Relaxed point defects in SiTeS (P21/c)

Each is one defect in a periodic cell, named by the atoms that it adds and removes. Nearby atoms may have rearranged, and its site needn't be the most stable one. Unless it was free, the lattice is the bulk crystal's, which may come from another functional.

P in place of one S atom (PS15Si16Te16, charge -1), loosely relaxed in r2SCAN+rVV10:
48
Lattice="5.2319 -7.6883 5.7014 5.2319 7.6883 5.7014 -4.3938 0 12.5922" pbc="T T T"
Te 0.818 0.784 3.306
Si 4.491 -0.965 4.901
Te 3.119 -2.921 5.568
S 3.87 0.97 5.62
Te 3.253 4.728 5.579
S -0.864 -0.959 6.342
Si 5.844 -6.693 6.528
Si 5.84 0.944 6.453
Si -1.487 0.964 7.093
Si 3.609 -2.886 8.097
Si 3.46 4.814 8.089
Te 2.102 -0.909 8.714
P 5.67 -2.866 8.777
S 2.787 2.919 8.84
S 2.839 -4.755 8.851
S 5.455 4.78 8.873
Te 6.045 0.821 8.967
Si 4.868 -4.719 9.583
Te -1.271 0.85 9.617
Si 4.784 2.879 9.623
Si 2.364 -0.965 11.196
S 9.085 0.949 11.399
Te 1.072 -3.012 11.858
Te 1.038 4.708 11.878
S 4.363 -0.944 11.997
S 1.701 0.927 11.983
Te 5.059 -4.723 12.138
Te 5.029 2.966 12.141
S -3.065 -0.859 12.588
Si 3.695 0.94 12.763
Si 1.271 -2.913 14.372
Te 7.349 -0.863 14.449
Si 1.263 4.8 14.391
Te -0.081 -0.895 14.978
S 0.599 -4.807 15.121
S 3.256 -2.939 15.179
S 0.589 2.908 15.153
S 3.257 4.766 15.181
Te 3.924 0.858 15.281
Si 2.586 2.872 15.937
Si 2.583 -4.833 15.956
Si 7.611 -0.953 16.959
S 6.965 0.938 17.723
S 2.1 -0.945 18.281
Te 2.677 -4.597 18.467
Te 2.829 2.955 18.454
Te 5.169 -0.863 20.718
Si 5.395 -0.921 23.233

P in place of one S atom (PS15Si16Te16, charge +1), loosely relaxed in r2SCAN+rVV10:
48
Lattice="5.2319 -7.6883 5.7014 5.2319 7.6883 5.7014 -4.3938 0 12.5922" pbc="T T T"
Te 0.787 0.758 3.184
Te 3.195 4.707 5.503
S 3.941 0.8 5.87
Te 4.027 -3.24 6.128
S -0.872 -0.847 6.198
Si 5.989 1.003 6.543
Si 3.436 4.792 8.031
P 5.339 -2.928 8.39
Si 3.102 -2.817 8.489
Te 1.815 -0.775 8.838
S 2.777 2.885 8.778
S 5.442 4.747 8.813
S 2.558 -4.804 9.011
Te 6.173 0.858 9.042
Si 4.701 -4.882 9.408
Te -1.215 0.969 9.429
Si 4.76 2.862 9.59
S 9.203 0.918 11.304
Si 2.176 -0.883 11.365
Te 1.078 4.71 11.819
Te 5.035 -4.598 11.924
Te 0.891 -2.933 11.983
S 4.22 -0.884 11.979
S 1.573 1.008 12.144
Te 4.985 3.024 12.097
S -3.021 -1.006 12.497
Si 3.697 -6.625 12.623
Si 3.634 1.026 12.781
Si -3.66 0.878 13.269
Si 1.302 4.782 14.339
Te 7.294 -0.893 14.356
Si 1.214 -2.914 14.477
S 0.627 2.909 15.146
S 3.298 4.767 15.124
S 3.235 -2.846 15.174
S 0.628 -4.813 15.272
Te -0.256 -1.032 15.254
Te 3.937 0.872 15.27
Si 2.672 -4.779 15.924
Si 2.619 2.898 15.935
Si 7.573 -0.918 16.872
Si 0.197 6.685 17.451
S 6.902 0.973 17.644
Si 0.395 -0.963 17.655
S 2.426 -0.767 18.227
Te 3.073 -4.867 18.417
Te 2.781 3.081 18.456
Te 5.215 -0.877 20.658

P in place of one S atom (PS15Si16Te16, atomic moments summing to 0.5 μB), relaxed in r2SCAN+rVV10:
48
Lattice="5.2319 -7.6883 5.7014 5.2319 7.6883 5.7014 -4.3938 0 12.5922" pbc="T T T"
Si 0.627 0.92 0.816
Te 0.862 0.73 3.315
Te 3.19 -2.945 5.521
Te 3.235 4.703 5.577
S 3.887 0.965 5.657
S -0.87 -0.914 6.388
Si 5.878 0.959 6.453
Si 3.559 -2.922 8.033
Si 3.462 4.791 8.092
P 5.718 -2.988 8.651
Te 2.214 -0.894 8.715
S 2.852 -4.787 8.841
S 5.47 4.742 8.841
S 2.792 2.899 8.858
Te 6.133 0.839 8.97
Si 4.869 -4.836 9.6
Te -1.301 0.916 9.616
Si 4.797 2.86 9.622
Si 2.421 -0.986 11.221
S 9.099 0.929 11.416
Te 1.072 -2.994 11.853
Te 1.048 4.724 11.876
S 1.745 0.92 11.95
Te 5.051 -4.69 12.129
S 4.399 -0.963 12.059
Te 5.031 2.978 12.135
S -3.082 -0.929 12.577
Si 3.697 -6.683 12.8
Si 3.723 0.947 12.774
Si 1.239 -2.874 14.368
Si 1.26 4.817 14.385
Te 7.365 -0.873 14.45
Te -0.096 -0.838 14.957
S 0.568 -4.767 15.139
S 0.595 2.917 15.136
S 3.22 -2.888 15.195
S 3.257 4.792 15.164
Te 3.933 0.872 15.289
Si 2.594 2.893 15.917
Si 2.548 -4.779 15.952
Si 7.613 -0.939 16.965
Si 0.134 -0.935 17.475
S 6.942 0.969 17.689
S 2.139 -0.923 18.248
Te 2.823 2.98 18.427
Te 2.773 -4.708 18.486
Te 5.163 -0.839 20.704
Si 5.376 -0.948 23.216

Rh in place of one Si atom (RhS16Si15Te16, charge -1), loosely relaxed in r2SCAN+rVV10:
48
Lattice="5.2319 -7.6883 5.7014 5.2319 7.6883 5.7014 -4.3938 0 12.5922" pbc="T T T"
Te 1.213 1.185 3.154
Te 3.164 4.497 5.55
Te 3.292 -3.028 5.625
S 3.851 0.903 5.711
S -0.825 -0.925 6.322
Rh 5.678 -6.481 6.365
Si 5.867 0.987 6.444
Si -1.517 0.965 7.086
Si 3.477 4.789 8.024
Si 3.481 -2.847 8.14
Te 2.064 -0.874 8.761
S 5.488 4.766 8.792
S 2.892 -4.753 8.907
Te 6.124 0.9 8.944
S 2.789 2.949 8.91
S 5.441 -2.745 8.965
Si 4.925 -4.732 9.646
Te -1.346 0.856 9.607
Si 4.806 2.918 9.623
Si 9.596 -1.078 10.604
Si 2.43 6.731 11.191
Si 2.361 -0.964 11.263
S 8.812 0.745 11.326
Te 1.052 4.724 11.804
Te 1.056 -3.001 11.918
S 4.37 -0.928 12.022
S 1.706 0.94 12.012
Te 5.051 2.995 12.136
Te 5.09 -4.726 12.191
S -3.394 -0.93 12.729
Si 3.714 0.974 12.767
Si 1.239 4.807 14.328
Si 1.292 -2.899 14.437
Te 7.516 -0.779 14.378
Te -0.095 -0.892 15.023
S 0.629 2.892 15.098
S 3.243 4.813 15.118
S 3.298 -2.891 15.17
S 0.634 -4.753 15.283
Te 3.974 0.91 15.273
Si 2.613 2.92 15.897
Si 2.654 -4.762 16.051
Si 0.156 -0.974 17.533
S 6.965 0.926 17.659
S 2.168 -0.889 18.273
Te 2.803 3.026 18.412
Te 3.012 -4.664 18.546
Te 5.085 -0.915 20.677

Rh in place of one Si atom (RhS16Si15Te16, charge +1), loosely relaxed in r2SCAN+rVV10:
48
Lattice="5.2319 -7.6883 5.7014 5.2319 7.6883 5.7014 -4.3938 0 12.5922" pbc="T T T"
Te 0.735 0.827 3.243
Si 4.522 6.612 4.932
Te 3.284 -3.018 5.559
Te 3.195 4.593 5.553
S 3.86 0.925 5.68
S -0.908 -0.992 6.292
Si 5.866 1.007 6.465
Si -1.551 0.899 7.084
Si 3.511 4.789 8.047
Si 3.425 -2.842 8.066
Te 2.119 -0.815 8.714
S 5.513 4.739 8.807
S 2.686 -4.701 8.882
S 5.421 -2.917 8.879
S 2.775 2.981 8.922
Te 6.107 0.862 8.98
Si 4.672 -4.762 9.633
Te -1.309 0.782 9.595
Si 4.8 2.894 9.652
Si 2.373 -0.957 11.228
S 9.102 0.803 11.475
Te 0.961 4.735 11.829
Te 1.062 -2.995 11.879
S 4.371 -0.936 12.014
S 1.708 0.939 11.985
Te 5.104 -4.833 12.113
Te 5.018 2.997 12.155
S -3.176 -1.027 12.738
Si 3.702 0.957 12.774
Te 7.508 -0.757 14.349
Si 1.317 -2.877 14.387
Si 1.265 4.811 14.358
Te -0.037 -0.863 15.015
S 3.362 -2.926 15.07
S 0.614 2.916 15.126
S 3.275 4.778 15.097
S 0.672 -4.745 15.237
Te 3.945 0.86 15.285
Si 2.707 -4.794 15.892
Si 2.619 2.895 15.904
Si 7.574 -0.932 16.873
Si 0.186 -0.959 17.527
S 6.936 0.959 17.662
S 2.18 -0.873 18.311
Te 3.089 -4.666 18.424
Te 2.807 3.045 18.418
Rh 1.573 -6.599 19.062
Te 5.161 -0.858 20.723

Rh in place of one Si atom (RhS16Si15Te16, charge +3), loosely relaxed in r2SCAN+rVV10:
48
Lattice="5.2319 -7.6883 5.7014 5.2319 7.6883 5.7014 -4.3938 0 12.5922" pbc="T T T"
Te 1.142 0.882 3.541
Te 3.967 4.513 5.485
Te 3.844 -3.227 5.611
S 3.655 0.675 5.781
S -0.638 -0.831 6.537
Si 5.626 0.962 6.502
Si -1.446 1.051 7.219
Rh 4.534 -6.727 7.339
Si 3.974 4.812 8.106
Si 3.899 -3.005 8.182
S 3.34 -5.056 8.75
Te 2.317 -1.167 8.715
S 3.106 3.016 8.824
Te 6.186 0.77 8.886
S 5.931 4.708 8.915
S 5.803 -2.917 9.123
Te -1.626 0.772 9.74
Si 5.08 2.867 9.693
Si 5.191 -4.824 9.987
Si 2.554 -1.014 11.249
Si 2.733 6.815 11.209
S 8.197 0.535 11.278
Te 1.238 4.846 11.603
S 1.864 0.956 11.769
Te 1.144 -2.982 11.871
S 4.521 -0.908 12.102
Te 5.206 3.009 12.185
Te 5.039 -4.503 12.472
Si 3.786 1.016 12.716
S -3.463 -0.237 12.84
Si 1.236 4.945 14.115
Te 7.974 -0.738 14.29
Si 1.051 -2.922 14.375
S 0.406 3.036 14.729
S 0.115 -4.817 14.868
Te -0.205 -0.824 14.902
S 3.168 4.797 15.049
Te 3.771 0.891 15.259
S 2.826 -3.144 15.57
Si 2.349 2.907 15.593
Si 1.966 -5.083 15.908
Si 0.262 -0.922 17.355
S 7.163 1.008 17.532
S 2.251 -0.625 18.107
Te 2.15 3.282 18.215
Te 1.73 -5.212 18.545
Te 5.081 -0.769 20.513
Si 5.274 -0.652 23.016

Rh in place of one Si atom (RhS16Si15Te16, charge -3), loosely relaxed in r2SCAN+rVV10:
48
Lattice="5.2319 -7.6883 5.7014 5.2319 7.6883 5.7014 -4.3938 0 12.5922" pbc="T T T"
Te 0.974 0.97 2.974
Te 3.3 4.707 5.494
Te 3.313 -2.978 5.633
S 3.854 0.979 5.622
S -0.72 -0.894 6.277
Si 5.856 1.02 6.398
Si -1.444 0.971 7.104
Si 3.528 4.842 7.976
Si 3.515 -2.877 8.156
Te 2.069 -0.908 8.761
S 2.823 2.968 8.79
S 5.517 4.788 8.821
S 2.879 -4.762 8.895
S 5.479 -2.828 8.943
Te 6.119 0.878 8.909
Si 4.959 -4.862 9.571
Te -1.354 0.862 9.581
Si 4.812 2.907 9.563
Si 2.525 6.713 11.181
Si 2.326 -1.037 11.275
S 9.08 0.97 11.295
Te 0.998 4.787 11.742
Te 1.074 -3.084 11.952
S 4.347 -0.978 12.02
S 1.674 0.873 12.024
Te 5.087 -4.704 12.122
Te 5.011 2.942 12.086
S -3.068 -0.78 12.454
Si 3.688 0.922 12.756
Si 1.212 4.773 14.284
Te 7.514 -0.796 14.357
Si 1.1 -3.12 14.524
Te -0.216 -0.995 14.968
S 3.25 4.777 15.036
S 0.285 -5.004 15.053
S 0.625 2.852 15.087
Te 4.001 0.864 15.255
S 2.835 -3.198 15.73
Si 2.635 2.902 15.854
Si 2.104 -5.201 16.36
Si 0.128 -0.926 17.464
S 7.052 0.91 17.635
S 2.146 -0.84 18.202
Te 2.847 3.014 18.366
Rh 1.777 -6.128 18.451
Te 3.381 -4.265 18.861
Te 5.126 -0.917 20.662
Si 5.431 -0.841 23.214

Rh in place of one Si atom (RhS16Si15Te16, charge -2, atomic moments summing to 0.6 μB), loosely relaxed in r2SCAN+rVV10:
48
Lattice="5.2319 -7.6883 5.7014 5.2319 7.6883 5.7014 -4.3938 0 12.5922" pbc="T T T"
Te 1.11 1.138 2.924
Te 3.278 4.702 5.483
Te 3.293 -2.983 5.633
S 3.838 0.963 5.638
S -0.787 -0.921 6.218
Si 5.844 1.024 6.401
Si -1.485 0.946 7.066
Si 3.527 4.829 7.967
Si 3.462 -2.863 8.157
Te 2.006 -0.916 8.77
S 2.823 2.969 8.801
S 5.517 4.789 8.795
S 2.884 -4.78 8.89
Te 6.118 0.895 8.907
S 5.405 -2.749 9.006
Te -1.395 0.784 9.545
Si 4.94 -4.791 9.59
Si 4.817 2.92 9.571
Si 2.452 6.723 11.147
Si 2.354 -1.022 11.278
S 9.112 0.966 11.274
Te 1.069 4.721 11.775
Te 1.152 -3.087 11.992
S 4.382 -0.945 11.99
S 1.691 0.88 12.029
Te 5.097 -4.746 12.133
Te 5.027 2.968 12.093
S -3.061 -0.788 12.442
Si 3.711 0.941 12.746
Te 7.515 -0.791 14.336
Si 1.291 4.788 14.309
Si 1.13 -3.124 14.549
S 0.281 -5.012 15.029
Te -0.173 -1.004 14.979
S 0.694 2.847 15.059
S 3.312 4.768 15.071
Te 4.014 0.855 15.247
S 2.889 -3.267 15.708
Si 2.673 2.887 15.861
Si 2.084 -5.28 16.267
Si 0.122 -0.935 17.484
S 6.998 0.912 17.622
S 2.144 -0.836 18.207
Rh 1.79 -6.122 18.38
Te 2.809 3.034 18.37
Te 3.123 -4.21 19.126
Te 5.142 -0.938 20.659
Si 5.436 -0.87 23.21

Rh in place of one Si atom (RhS16Si15Te16, atomic moments summing to 0.7 μB), loosely relaxed in r2SCAN+rVV10:
48
Lattice="5.2319 -7.6883 5.7014 5.2319 7.6883 5.7014 -4.3938 0 12.5922" pbc="T T T"
Te 1.046 1.003 3.225
Te 3.283 -3.031 5.586
Te 3.145 4.546 5.555
S 3.851 0.911 5.709
S -0.843 -0.921 6.304
Si 5.869 0.984 6.454
Si -1.539 0.955 7.094
Si 3.469 4.77 8.046
Si 3.481 -2.87 8.099
Te 2.104 -0.882 8.74
S 5.483 4.75 8.793
S 2.851 -4.765 8.893
S 5.464 -2.823 8.917
S 2.795 2.92 8.907
Te 6.136 0.875 8.962
Te -1.347 0.839 9.619
Si 4.813 2.896 9.633
Si 4.847 -4.735 9.669
Si 9.694 -1.112 10.598
Si 2.373 -0.966 11.247
S 9.07 0.765 11.397
Te 1.041 4.731 11.805
Te 1.039 -2.996 11.879
S 4.378 -0.933 12.01
S 1.715 0.939 11.988
Te 5.051 2.997 12.143
Te 5.059 -4.726 12.194
S -3.243 -1.091 12.664
Si 3.717 0.966 12.759
Si 1.243 4.793 14.325
Si 1.273 -2.888 14.394
Te 7.475 -0.806 14.372
Te -0.087 -0.881 15.019
S 3.284 -2.893 15.141
S 0.605 2.885 15.083
S 3.245 4.78 15.1
S 0.615 -4.755 15.223
Te 3.954 0.882 15.267
Si 2.595 2.891 15.886
Si 2.63 -4.769 15.97
Si 7.635 -0.942 16.888
Si 0.155 -0.967 17.528
S 6.949 0.941 17.661
S 2.165 -0.889 18.272
Te 2.793 3.017 18.402
Te 2.94 -4.575 18.493
Rh 1.555 -6.637 18.999
Te 5.107 -0.909 20.685

Rh in place of one Si atom (RhS16Si15Te16, charge +2, atomic moments summing to 0.6 μB), loosely relaxed in r2SCAN+rVV10:
48
Lattice="5.2319 -7.6883 5.7014 5.2319 7.6883 5.7014 -4.3938 0 12.5922" pbc="T T T"
Te 0.576 0.727 3.163
Si 4.506 6.538 4.911
Te 3.789 -3.176 5.614
Te 3.102 4.582 5.608
S 3.907 0.866 5.722
S -0.908 -0.923 6.617
Si 3.683 4.715 8.047
Si 3.571 -2.864 8.224
Te 2.283 -0.79 8.658
S 5.708 4.605 8.746
S 2.742 -4.699 8.941
Te 6.224 0.747 8.947
S 2.92 2.918 8.914
S 5.523 -2.992 9.084
Si 4.945 2.804 9.636
Si 4.702 -4.85 9.805
Te -1.617 0.955 9.856
Si 2.464 -0.933 11.2
S 9.226 0.831 11.272
Si 2.434 6.741 11.308
Te 1.005 -2.89 11.745
Te 1.052 4.711 11.752
S 1.815 0.975 11.914
S 4.454 -0.939 12
Te 5.157 2.983 12.117
Te 4.987 -4.756 12.313
Si 3.8 0.972 12.743
S -3.267 -1.283 12.819
Si 3.569 -6.708 12.986
Rh -3.525 0.955 13.273
Si 1.122 -2.799 14.241
Si 1.267 4.766 14.273
Te 7.815 -0.755 14.455
S 0.344 -4.66 15.013
Te -0.166 -0.766 14.956
S 0.586 2.864 14.991
S 3.269 4.722 15.034
S 3.079 -2.855 15.121
Te 3.99 0.849 15.239
Si 2.579 2.842 15.804
Si 2.268 -4.655 15.939
Si 0.355 -0.842 17.393
S 6.901 0.942 17.693
S 2.352 -0.761 18.122
Te 2.738 3.088 18.31
Te 2.053 -4.224 18.54
Si 1.559 1.018 19.045
Te 5.145 -0.947 20.686

Sb in place of one Si atom (S16SbSi15Te16, charge +1), relaxed in r2SCAN+rVV10:
48
Lattice="5.2319 -7.6883 5.7014 5.2319 7.6883 5.7014 -4.3938 0 12.5922" pbc="T T T"
Te 0.898 0.931 3.589
Te 3.288 -3.004 5.548
Te 3.192 4.646 5.554
S 3.933 0.932 5.69
S -0.97 -0.998 6.376
Sb 5.958 -6.595 6.543
Si 5.928 0.969 6.478
Si -1.628 0.902 7.102
Si 3.441 -2.877 8.063
Si 3.459 4.786 8.068
Te 2.094 -0.872 8.691
S 2.771 -4.783 8.831
S 2.795 2.9 8.842
S 5.457 4.774 8.845
S 5.424 -2.897 8.904
Te 6.115 0.851 8.987
Te -1.304 0.859 9.61
Si 4.795 2.881 9.623
Si 4.709 -4.738 9.715
Si 2.354 -0.953 11.201
S 8.991 0.888 11.259
Te 1.035 -2.987 11.831
Te 1.05 4.61 11.853
S 4.354 -0.942 11.977
S 1.699 0.934 11.979
Te 5.037 2.971 12.132
Te 4.98 -4.765 12.216
S -3.124 -1.095 12.576
Si 3.702 0.95 12.753
Si 1.305 -2.846 14.331
Te 7.363 -0.872 14.401
Si 1.298 4.765 14.378
S 3.343 -2.838 15.041
Te -0.035 -0.847 15.01
S 3.297 4.769 15.139
S 0.69 -4.728 15.171
S 0.635 2.903 15.197
Te 3.957 0.858 15.266
Si 2.716 -4.715 15.841
Si 2.651 2.881 15.941
Si 7.528 -0.98 16.914
Si 0.212 -0.955 17.522
S 6.858 0.911 17.685
S 2.213 -0.913 18.285
Te 3.092 -4.444 18.356
Te 2.885 2.986 18.457
Te 5.165 -0.906 20.663
Si 5.334 -1.034 23.164

Sb in place of one Si atom (S16SbSi15Te16, charge -1), loosely relaxed in r2SCAN+rVV10:
48
Lattice="5.2319 -7.6883 5.7014 5.2319 7.6883 5.7014 -4.3938 0 12.5922" pbc="T T T"
Te 1.073 0.939 3.433
Te 3.308 -3.061 5.627
S 3.821 0.892 5.605
Te 3.31 4.403 5.551
S -0.735 -0.938 6.364
Sb 5.282 -6.155 6.538
Si -1.462 0.94 7.113
Si 3.528 4.755 8.025
Si 3.571 -2.92 8.15
Te 2.175 -0.931 8.745
Te 6.108 0.838 8.821
S 5.54 4.736 8.797
S 2.948 -4.812 8.942
S 5.557 -2.902 8.941
S 2.839 2.913 8.899
Te -1.271 0.861 9.615
Si 4.866 2.867 9.596
Si 4.945 -4.793 9.798
Si 9.363 -0.99 10.611
Si 2.516 6.677 11.234
Si 2.421 -0.992 11.253
S 8.118 0.506 11.318
Te 1.105 4.7 11.819
Te 1.061 -3.011 11.867
S 4.431 -0.95 12.006
S 1.764 0.916 11.979
Te 5.099 2.982 12.112
Te 5.035 -4.651 12.302
S -3.543 -0.66 12.581
Si 3.771 0.959 12.738
Si 1.217 4.823 14.35
Si 1.309 -2.908 14.388
Te 7.542 -0.844 14.429
Te -0.139 -0.948 14.972
S 3.33 -2.827 15.073
S 0.64 2.896 15.12
S 3.229 4.856 15.116
Te 4.004 0.936 15.246
S 0.739 -4.778 15.261
Si 2.637 2.941 15.876
Si 2.779 -4.709 15.975
Si 0.145 -0.996 17.476
S 7.031 0.879 17.673
S 2.15 -0.895 18.198
Te 3.262 -4.646 18.389
Te 2.855 3.006 18.382
Si 1.442 0.997 18.94
Te 4.987 -0.938 20.658

Sb in place of one Si atom (S16SbSi15Te16, atomic moments summing to 0.6 μB), loosely relaxed in r2SCAN+rVV10:
48
Lattice="5.2319 -7.6883 5.7014 5.2319 7.6883 5.7014 -4.3938 0 12.5922" pbc="T T T"
Te 0.985 0.891 3.521
Te 3.252 4.548 5.541
Te 3.349 -3.071 5.597
S 3.883 0.89 5.627
S -0.847 -0.961 6.378
Si 5.881 0.964 6.409
Sb 5.473 -6.257 6.559
Si -1.545 0.932 7.112
Si 3.517 4.752 8.034
Si 3.54 -2.93 8.118
Te 2.141 -0.942 8.713
S 2.809 2.896 8.849
S 5.521 4.702 8.815
S 2.893 -4.826 8.893
S 5.525 -2.94 8.93
Te 6.013 0.755 8.901
Te -1.299 0.848 9.617
Si 4.815 2.84 9.608
Si 4.858 -4.8 9.792
Si 9.535 -0.958 10.567
S 8.475 0.781 11.139
Si 2.403 -1 11.222
Si 2.424 6.698 11.209
Te 1.121 4.633 11.826
Te 1.055 -3.019 11.852
S 4.404 -0.957 12
S 1.737 0.901 11.964
Te 5.055 2.96 12.116
Te 4.983 -4.674 12.292
S -3.39 -0.763 12.633
Si 3.731 0.938 12.754
Si 1.326 -2.88 14.363
Te 7.486 -0.863 14.395
Si 1.275 4.78 14.357
S 3.355 -2.83 15.05
Te -0.083 -0.909 14.984
S 0.645 2.881 15.138
S 3.274 4.788 15.139
S 0.734 -4.742 15.251
Te 3.975 0.865 15.265
Si 2.775 -4.703 15.926
Si 2.643 2.886 15.912
Si 0.202 -0.997 17.487
S 6.946 0.891 17.663
S 2.201 -0.913 18.246
Te 3.213 -4.543 18.386
Te 2.846 2.991 18.427
Te 5.1 -0.929 20.633

V in place of one Si atom (S16Si15Te16V, charge +1), loosely relaxed in r2SCAN+rVV10:
48
Lattice="5.2319 -7.6883 5.7014 5.2319 7.6883 5.7014 -4.3938 0 12.5922" pbc="T T T"
V 0.666 0.87 0.77
Te 0.84 0.786 3.282
Te 3.255 -3.011 5.554
Te 3.249 4.73 5.604
S 3.876 0.924 5.685
S -0.851 -0.918 6.262
Si 5.878 0.965 6.472
Si -1.513 0.961 7.06
Si 3.46 -2.896 8.065
Si 3.485 4.825 8.126
Te 2.149 -0.869 8.717
S 5.473 -2.966 8.839
S 2.754 -4.77 8.867
S 2.814 2.933 8.867
S 5.485 4.792 8.887
Te 6.125 0.865 8.982
Si 4.734 -4.798 9.645
Te -1.26 0.852 9.559
Si 4.815 2.892 9.651
Si 2.375 -0.959 11.233
S 9.122 0.991 11.374
Te 1.037 -2.988 11.852
Te 1.027 4.744 11.882
S 4.367 -0.945 12.026
S 1.713 0.944 11.974
Te 5.039 -4.693 12.136
Te 5.035 2.989 12.161
S -3.013 -0.949 12.463
Si 3.704 0.957 12.773
Si 1.274 -2.901 14.366
Te 7.354 -0.849 14.425
Si 1.292 4.818 14.387
Te -0.053 -0.883 15.015
S 0.607 -4.798 15.139
S 3.279 -2.945 15.138
S 3.289 4.779 15.148
S 0.597 2.946 15.16
Te 3.926 0.864 15.285
Si 2.607 -4.835 15.892
Si 2.607 2.891 15.929
Si 7.594 -0.926 16.934
Si 0.174 -0.966 17.525
S 6.949 0.971 17.703
S 2.167 -0.925 18.311
Te 2.831 -4.75 18.448
Te 2.825 2.987 18.442
Te 5.174 -0.828 20.694
Si 5.37 -0.947 23.19

V in place of one Si atom (S16Si15Te16V, charge -1, atomic moments summing to 1.8 μB), loosely relaxed in r2SCAN+rVV10:
48
Lattice="5.2319 -7.6883 5.7014 5.2319 7.6883 5.7014 -4.3938 0 12.5922" pbc="T T T"
V 0.668 0.968 0.777
Te 0.983 0.851 3.413
Te 3.264 -3.03 5.587
Te 3.218 4.628 5.56
S 3.869 0.932 5.677
S -0.848 -0.909 6.316
Si 5.871 0.962 6.449
Si -1.523 0.985 7.083
Si 3.516 -2.921 8.104
Si 3.457 4.793 8.053
Te 2.155 -0.897 8.71
S 2.856 -4.797 8.887
S 5.5 -2.918 8.893
S 2.794 2.914 8.868
S 5.454 4.784 8.851
Te 6.138 0.887 8.955
Te -1.313 0.876 9.584
Si 4.799 2.895 9.621
Si 4.871 -4.836 9.671
Si 2.365 -0.959 11.22
S 8.993 0.83 11.371
Te 1.031 4.741 11.827
Te 1.013 -2.968 11.854
S 4.361 -0.936 12.01
S 1.707 0.945 11.963
Te 5.037 2.981 12.137
Te 4.998 -4.653 12.189
S -3.096 -1.08 12.537
Si 3.698 0.963 12.76
Si 1.233 4.818 14.347
Si 1.282 -2.877 14.368
Te 7.39 -0.852 14.418
Te -0.101 -0.891 15.018
S 3.295 -2.868 15.084
S 0.587 2.914 15.114
S 3.247 4.776 15.102
S 0.649 -4.751 15.179
Te 3.918 0.879 15.272
Si 2.578 2.904 15.9
Si 2.661 -4.738 15.957
Si 7.625 -0.941 16.926
Si 0.142 -0.972 17.528
S 6.949 0.952 17.676
S 2.142 -0.935 18.302
Te 2.945 -4.6 18.41
Te 2.816 2.979 18.416
Te 5.121 -0.878 20.714
Si 5.39 -0.99 23.239

V in place of one Si atom (S16Si15Te16V, charge -3, atomic moments summing to 2 μB), loosely relaxed in r2SCAN+rVV10:
48
Lattice="5.2319 -7.6883 5.7014 5.2319 7.6883 5.7014 -4.3938 0 12.5922" pbc="T T T"
Te 1.018 0.953 3.381
Te 3.257 -3.038 5.618
Te 3.142 4.576 5.558
S 3.913 0.876 5.701
S -0.815 -0.868 6.362
Si 3.43 4.772 8.018
Si 3.407 -2.937 8.129
Te 2.118 -0.831 8.675
S 5.433 4.78 8.814
S 5.398 -2.881 8.905
Te 6.185 0.912 8.949
S 2.794 2.887 8.873
S 2.815 -4.824 8.967
Te -1.349 0.951 9.624
Si 4.804 2.889 9.604
Si 4.859 -4.831 9.693
Si 2.4 -0.998 11.188
Si 2.437 6.731 11.223
S 9.05 0.763 11.367
Te 1.049 4.72 11.792
Te 0.985 -2.975 11.883
S 4.408 -0.922 12.012
S 1.729 0.902 11.97
Te 5.059 2.987 12.122
Te 4.95 -4.606 12.231
S -3.086 -1.228 12.455
Si 3.731 0.958 12.746
Si 3.692 -6.673 12.816
V -3.569 0.917 13.289
Si 1.202 4.792 14.309
Si 1.191 -2.862 14.384
Te 7.425 -0.838 14.401
Te -0.1 -0.786 14.966
S 3.226 4.759 15.045
S 3.22 -2.818 15.067
S 0.588 2.88 15.115
S 0.606 -4.719 15.297
Te 3.941 0.907 15.257
Si 2.573 2.903 15.901
Si 2.628 -4.656 16.048
Si 0.198 -1.011 17.488
Si 0.174 6.648 17.539
S 6.94 0.919 17.683
S 2.212 -0.939 18.286
Te 2.827 2.978 18.415
Te 2.955 -4.485 18.483
Si 1.528 0.931 19.027
Te 5.105 -0.917 20.705

V in place of one Si atom (S16Si15Te16V, charge -2, atomic moments summing to 2.4 μB), loosely relaxed in r2SCAN+rVV10:
48
Lattice="5.2319 -7.6883 5.7014 5.2319 7.6883 5.7014 -4.3938 0 12.5922" pbc="T T T"
Te 1.064 0.924 3.349
Te 3.289 -3.037 5.623
Te 3.198 4.551 5.55
S 3.867 0.913 5.672
V 5.713 -6.584 6.431
S -0.819 -0.898 6.371
Si 5.871 0.952 6.432
Si -1.516 0.998 7.118
Si 3.467 4.784 8.013
Si 3.533 -2.926 8.139
Te 2.138 -0.913 8.718
S 5.471 4.766 8.814
S 2.894 -4.807 8.901
S 5.505 -2.894 8.932
Te 6.148 0.882 8.932
S 2.79 2.923 8.871
Te -1.325 0.9 9.622
Si 4.804 2.891 9.591
Si 4.928 -4.853 9.698
Si 9.727 -1.01 10.647
Si 2.371 -0.963 11.227
Si 2.446 6.729 11.223
S 8.775 0.726 11.302
Te 1.046 4.733 11.791
Te 1.005 -2.952 11.878
S 4.373 -0.927 12.008
S 1.714 0.938 11.982
Te 5.058 2.969 12.106
Te 4.975 -4.629 12.227
S -3.198 -1.055 12.554
Si 3.711 0.969 12.763
Si 1.209 4.805 14.313
Si 1.276 -2.878 14.397
Te 7.488 -0.816 14.406
Te -0.145 -0.9 15.008
S 3.292 -2.831 15.077
S 0.601 2.889 15.098
S 3.233 4.784 15.068
S 0.676 -4.744 15.24
Te 3.955 0.905 15.275
Si 2.587 2.918 15.883
Si 2.698 -4.689 16.033
Si 0.147 -0.982 17.517
S 6.97 0.923 17.677
S 2.152 -0.937 18.277
Te 2.81 2.973 18.398
Te 3.046 -4.63 18.467
Te 5.08 -0.928 20.685
